Relaxed crystal structures

SbAsO3 (P21/c), relaxed in rev-vdW-DF2:
{"group": "P2_1/n", "cell": {"a": 5.476, "b": 13.069, "c": 4.541, "beta": 95.21}, "sites": [["As", "4e", 0.2648, 0.092, 0.0363], ["Sb", "4e", 0.3351, 0.354, 0.0092], ["O", "4e", 0.4462, 0.2075, 0.0693], ["O", "4e", 0.6781, 0.4081, 0.1429], ["O", "4e", 0.9625, 0.1396, 0.0994]]}

CsSbO3 (R-3), relaxed in rev-vdW-DF2:
{"group": "R-3", "cell": {"a": 5.527, "c": 21.512}, "sites": [["Cs", "6c", 0, 0, 0.1299], ["Sb", "6c", 0, 0, 0.334], ["O", "18f", -0.0017, 0.41, 0.0544]]}

CsTaO3 (R-3), relaxed in rev-vdW-DF2:
{"group": "R-3", "cell": {"a": 5.54, "c": 20.175}, "sites": [["Cs", "6c", 0, 0, 0.1287], ["Ta", "6c", 0, 0, 0.3385], ["O", "18f", -0.0038, 0.4497, 0.0588]]}

CsSbO3 (P-31c), relaxed in rev-vdW-DF2:
{"group": "P-31c", "cell": {"a": 5.526, "c": 14.387}, "sites": [["Cs", "4f", "1/3", "2/3", 0.4442], ["Sb", "2a", 0, 0, 0.25], ["Sb", "2d", "2/3", "1/3", 0.25], ["O", "12i", 0.3338, 0.0774, 0.3313]]}

FrSbO3 (R-3), relaxed in rev-vdW-DF2:
{"group": "R-3", "cell": {"a": 5.461, "c": 25.729}, "sites": [["Fr", "6c", 0, 0, 0.1144], ["Sb", "6c", 0, 0, 0.3334], ["O", "18f", -0.0002, 0.4001, 0.045]]}

MgSeO3 (R-3), relaxed in r2SCAN+rVV10:
{"group": "R-3", "cell": {"a": 4.973, "c": 18.136}, "sites": [["Se", "6c", 0, 0, 0.1029], ["Mg", "6c", 0, 0, 0.3338], ["O", "18f", -0.0006, 0.3135, 0.0636]]}

MgSeO3 (R-3), relaxed in rev-vdW-DF2:
{"group": "R-3", "cell": {"a": 5.043, "c": 17.988}, "sites": [["Se", "6c", 0, 0, 0.1043], ["Mg", "6c", 0, 0, 0.3343], ["O", "18f", -0.0017, 0.3142, 0.0647]]}

LiClO3 (R-3), relaxed in rev-vdW-DF2:
{"group": "R-3", "cell": {"a": 4.835, "c": 17.476}, "sites": [["Cl", "6c", 0, 0, 0.1038], ["Li", "6c", 0, 0, 0.3356], ["O", "18f", -0.002, 0.2918, 0.0725]]}

CaSeO3 (R-3), relaxed in r2SCAN+rVV10:
{"group": "R-3", "cell": {"a": 5.461, "c": 17.744}, "sites": [["Se", "6c", 0, 0, 0.1116], ["Ca", "6c", 0, 0, 0.3361], ["O", "18f", -0.0047, 0.2826, 0.0708]]}

SrSeO3 (P21/m), relaxed in rev-vdW-DF2:
{"group": "P2_1/m", "cell": {"a": 4.456, "b": 5.501, "c": 6.739, "beta": 111.64}, "sites": [["Sr", "2e", 0.3542, 0.25, 0.6972], ["Se", "2e", 0.0901, 0.25, 0.1549], ["O", "2e", 0.4445, 0.25, 0.107], ["O", "4f", 0.1528, 0.008, 0.3293]]}
